Relaxed point defects in Ti3AlC2 (P63/mmc)

Each is one defect in a periodic cell, named by the atoms that it adds and removes. Nearby atoms may have rearranged, and its site needn't be the most stable one. Unless it was free, the lattice is the bulk crystal's, which may come from another functional.

Y in place of one Ti atom (Al18C36Ti53Y), relaxed in PBEsol:
108
Lattice="-9.1513 0 0 4.5756 -7.9252 0 0 0 18.503" pbc="T T T"
Ti -4.576 -7.917 0.001
Ti -6.093 -5.288 0.001
Ti -3.058 -5.288 0.001
C -2.997 -7.075 1.245
C 0 -7.053 1.24
C 2.997 -7.075 1.245
C -4.576 -4.341 1.245
C -6.093 -1.757 1.24
C -3.058 -1.757 1.24
C -1.523 -4.401 1.258
C 1.523 -4.401 1.258
C 0 -1.764 1.258
Ti -1.496 -6.172 2.311
Ti 1.496 -6.172 2.311
Ti -6.109 -3.493 2.311
Ti -3.043 -3.493 2.311
Ti 0 -3.522 2.342
Ti -7.604 -0.902 2.311
Ti -4.576 -0.881 2.334
Ti -1.547 -0.902 2.311
Y -4.576 -6.164 2.687
Al -1.559 -7.906 4.615
Al 1.559 -7.906 4.615
Al 0 -5.342 4.628
Al -4.576 -2.681 4.615
Al -7.576 -2.613 4.628
Al -1.576 -2.613 4.628
Al -2.73 -5.099 4.71
Al 2.73 -5.099 4.71
Al 0 -0.37 4.71
Ti -4.576 -6.164 6.874
Ti -1.515 -6.167 6.939
Ti 1.515 -6.167 6.939
Ti -6.103 -3.512 6.939
Ti -3.048 -3.512 6.939
Ti 0 -3.522 6.893
Ti -7.619 -0.888 6.939
Ti -4.576 -0.881 6.903
Ti -1.533 -0.888 6.939
C 0 -7.052 7.995
C -3.057 -7.041 7.973
C 3.057 -7.041 7.973
C -4.576 -4.411 7.973
C -1.52 -4.4 7.993
C 1.52 -4.4 7.993
C -6.095 -1.758 7.995
C -3.056 -1.758 7.995
C 0 -1.768 7.993
Ti -4.576 -7.922 9.259
Ti -6.098 -5.285 9.259
Ti -3.053 -5.285 9.259
Ti 0 -5.28 9.265
Ti -4.576 -2.642 9.267
Ti -1.522 -2.643 9.265
Ti 1.522 -2.643 9.265
Ti -6.101 0 9.267
Ti -3.05 0 9.267
C -4.576 -6.164 10.535
C -1.526 -6.164 10.541
C 1.526 -6.164 10.541
C -6.101 -3.523 10.541
C -3.05 -3.523 10.541
C 0 -3.522 10.542
C -7.627 -0.88 10.541
C -4.576 -0.881 10.541
C -1.524 -0.88 10.541
Ti -3.052 -7.044 11.603
Ti 0 -7.044 11.606
Ti 3.052 -7.044 11.603
Ti -4.576 -4.405 11.603
Ti -1.526 -4.403 11.606
Ti 1.526 -4.403 11.606
Ti -6.101 -1.761 11.606
Ti -3.05 -1.761 11.606
Ti 0 -1.76 11.606
Al -4.576 -7.923 13.873
Al -1.528 -7.923 13.869
Al 1.528 -7.923 13.869
Al -6.098 -5.285 13.873
Al -3.053 -5.285 13.873
Al 0 -5.281 13.87
Al -4.576 -2.645 13.869
Al -1.523 -2.643 13.87
Al 1.523 -2.643 13.87
Ti -3.054 -7.043 16.143
Ti 0 -7.04 16.128
Ti 3.054 -7.043 16.143
Ti -4.576 -4.407 16.143
Ti -1.528 -4.404 16.141
Ti 1.528 -4.404 16.141
Ti -6.105 -1.763 16.128
Ti -3.047 -1.763 16.128
Ti 0 -1.758 16.141
C -4.576 -6.164 17.226
C -1.526 -6.162 17.201
C 1.526 -6.162 17.201
C -6.102 -3.524 17.201
C -3.049 -3.524 17.201
C 0 -3.522 17.203
C -7.628 -0.881 17.201
C -4.576 -0.881 17.187
C -1.523 -0.881 17.201
Ti 0 -5.282 18.476
Ti -4.576 -2.635 18.468
Ti -1.524 -2.642 18.476
Ti 1.524 -2.642 18.476
Ti -6.095 -0.004 18.468
Ti -3.057 -0.004 18.468

Y in place of one Al atom (Al17C36Ti54Y), relaxed in PBEsol:
108
Lattice="-9.1513 0 0 4.5756 -7.9252 0 0 0 18.503" pbc="T T T"
Ti 0 -5.283 -0.002
C -4.576 -4.395 1.237
C -6.094 -1.765 1.237
C -3.057 -1.765 1.237
C -3.049 -7.044 1.254
C 0 -7.042 1.271
C 3.049 -7.044 1.254
C -1.523 -4.404 1.271
C 1.523 -4.404 1.271
C 0 -1.763 1.254
Ti -4.576 -6.124 2.296
Ti -6.092 -3.517 2.315
Ti -3.06 -3.517 2.315
Ti -7.591 -0.901 2.296
Ti -4.576 -0.891 2.315
Ti -1.56 -0.901 2.296
Ti -1.536 -6.17 2.35
Ti 1.536 -6.17 2.35
Ti 0 -3.51 2.35
Al 0 -5.283 4.626
Al -6.116 -5.194 4.626
Al -3.035 -5.194 4.626
Al -7.556 -2.7 4.626
Al -1.595 -2.7 4.626
Al -4.576 -2.642 4.626
Al -6.016 -0.031 4.626
Al -3.136 -0.031 4.626
Y 0 0 4.626
Ti -1.536 -6.17 6.901
Ti 1.536 -6.17 6.901
Ti -6.092 -3.517 6.937
Ti -3.06 -3.517 6.937
Ti 0 -3.51 6.901
Ti -4.576 -0.891 6.937
Ti -4.576 -6.124 6.955
Ti -7.591 -0.901 6.955
Ti -1.56 -0.901 6.955
C -3.049 -7.044 7.997
C 0 -7.042 7.981
C 3.049 -7.044 7.997
C -4.576 -4.395 8.014
C -1.523 -4.404 7.981
C 1.523 -4.404 7.981
C -6.094 -1.765 8.014
C -3.057 -1.765 8.014
C 0 -1.763 7.997
Ti -1.52 -7.919 9.272
Ti 1.52 -7.919 9.272
Ti -3.043 -5.282 9.272
Ti 0 -5.283 9.253
Ti 3.043 -5.282 9.272
Ti -4.576 -2.642 9.29
Ti -1.523 -2.649 9.272
Ti 1.523 -2.649 9.272
Ti 0 0 9.272
C -4.576 -6.163 10.547
C -1.523 -6.163 10.545
C 1.523 -6.163 10.545
C 0 -3.525 10.545
C -7.625 -0.881 10.547
C -1.526 -0.881 10.547
C -6.103 -3.524 10.552
C -3.048 -3.524 10.552
C -4.576 -0.878 10.552
Ti -3.051 -7.045 11.61
Ti 0 -7.042 11.611
Ti 3.051 -7.045 11.61
Ti -4.576 -4.405 11.615
Ti -1.523 -4.404 11.611
Ti 1.523 -4.404 11.611
Ti -6.103 -1.76 11.615
Ti -3.049 -1.76 11.615
Ti 0 -1.76 11.61
Al -3.051 -5.286 13.877
Al 0 -5.283 13.877
Al 3.051 -5.286 13.877
Al -4.576 -2.642 13.877
Al -1.524 -2.64 13.877
Al 1.524 -2.64 13.877
Al -6.103 0 13.877
Al -3.048 0 13.877
Al 0 0 13.877
Ti -3.051 -7.045 16.144
Ti 0 -7.042 16.144
Ti 3.051 -7.045 16.144
Ti -4.576 -4.405 16.139
Ti -1.523 -4.404 16.144
Ti 1.523 -4.404 16.144
Ti -6.103 -1.76 16.139
Ti -3.049 -1.76 16.139
Ti 0 -1.76 16.144
C -4.576 -6.163 17.207
C -1.523 -6.163 17.21
C 1.523 -6.163 17.21
C -6.103 -3.524 17.203
C -3.048 -3.524 17.203
C 0 -3.525 17.21
C -7.625 -0.881 17.207
C -4.576 -0.878 17.203
C -1.526 -0.881 17.207
Ti -1.52 -7.919 18.482
Ti 1.52 -7.919 18.482
Ti -3.043 -5.282 18.482
Ti 3.043 -5.282 18.482
Ti -4.576 -2.642 18.465
Ti -1.523 -2.649 18.482
Ti 1.523 -2.649 18.482
Ti 0 0 18.482

Y in place of one C atom (Al18C35Ti54Y), relaxed in PBEsol:
108
Lattice="-9.1513 0 0 4.5756 -7.9252 0 0 0 18.503" pbc="T T T"
Ti 0.002 -5.297 0.027
Ti -7.611 -2.633 0.027
Ti -1.536 -2.633 0.027
C -3.048 -7.043 1.271
C 0.002 -7.049 1.28
C 3.053 -7.043 1.271
C -4.573 -4.401 1.271
C -1.526 -4.404 1.287
C 1.531 -4.404 1.287
C -6.094 -1.757 1.28
C -3.053 -1.757 1.28
C 0.002 -1.756 1.287
Ti -4.573 -6.163 2.333
Ti -1.527 -6.166 2.343
Ti 1.532 -6.166 2.343
Ti -6.093 -3.523 2.343
Ti -3.053 -3.523 2.343
Ti 0.002 -3.521 2.348
Ti -7.623 -0.874 2.343
Ti -4.573 -0.879 2.341
Ti -1.524 -0.874 2.343
Al -4.573 -7.911 4.602
Al -1.525 -7.923 4.597
Al 1.529 -7.923 4.597
Al -6.087 -5.289 4.602
Al -3.06 -5.289 4.602
Al 0.002 -5.289 4.602
Al -7.618 -2.637 4.602
Al -4.573 -2.642 4.597
Al -1.529 -2.637 4.602
Ti -1.522 -6.173 6.85
Ti 1.527 -6.173 6.849
Ti -6.09 -3.516 6.85
Ti -3.056 -3.516 6.85
Ti -7.615 -0.875 6.85
Ti -4.573 -0.879 6.844
Ti -1.532 -0.875 6.849
Ti -4.573 -6.163 6.881
Ti 0.002 -3.521 6.862
C -3.055 -7.039 7.946
C 0.002 -7.044 7.913
C 3.06 -7.039 7.946
C -4.573 -4.41 7.946
C -1.531 -4.406 7.921
C 1.535 -4.406 7.921
C -6.098 -1.76 7.913
C -3.049 -1.76 7.913
C 0.002 -1.751 7.921
Ti -3 -5.254 9.181
Ti 0.002 -5.282 9.194
Ti 3.004 -5.254 9.181
Ti -7.624 -2.641 9.194
Ti -4.573 -2.634 9.181
Ti -1.522 -2.641 9.194
Ti 0.002 -0.055 9.181
Ti -6.093 -0.002 9.181
Ti -3.054 -0.002 9.181
C -1.506 -6.152 10.445
C 1.511 -6.152 10.445
C -6.117 -3.512 10.445
C -3.03 -3.512 10.445
C -7.625 -0.899 10.445
C -1.521 -0.899 10.445
C 0.002 -3.521 10.482
C -4.573 -0.879 10.47
Ti 0.002 -7.056 11.55
Ti -1.53 -4.406 11.541
Ti 1.535 -4.406 11.541
Ti -6.088 -1.754 11.55
Ti -3.059 -1.754 11.55
Ti 0.002 -1.752 11.541
Ti -2.787 -7.194 11.6
Ti 2.791 -7.194 11.6
Ti -4.573 -4.1 11.6
Y -4.574 -6.163 12.617
Al 0.002 -5.282 13.857
Al -7.624 -2.641 13.857
Al -4.573 -2.558 13.89
Al -1.523 -2.64 13.857
Al -6.027 -0.04 13.89
Al -3.119 -0.04 13.89
Al -2.65 -5.052 14.031
Al 2.655 -5.052 14.032
Al 0.003 -0.458 14.032
Ti -3.05 -7.042 16.125
Ti 0.002 -7.03 16.148
Ti 3.055 -7.042 16.125
Ti -4.573 -4.404 16.125
Ti -6.11 -1.766 16.148
Ti -3.037 -1.766 16.148
Ti -1.48 -4.377 16.227
Ti 1.485 -4.377 16.227
Ti 0.002 -1.809 16.227
C -4.573 -6.163 17.198
C -1.526 -6.167 17.233
C 1.531 -6.167 17.233
C -6.093 -3.522 17.233
C -3.053 -3.522 17.233
C -7.622 -0.875 17.233
C -4.573 -0.879 17.211
C -1.525 -0.874 17.233
C 0.002 -3.521 17.315
Ti -4.573 -7.919 18.497
Ti -1.523 -7.924 18.492
Ti 1.527 -7.924 18.492
Ti -6.094 -5.285 18.497
Ti -3.053 -5.285 18.497
Ti -4.573 -2.64 18.492
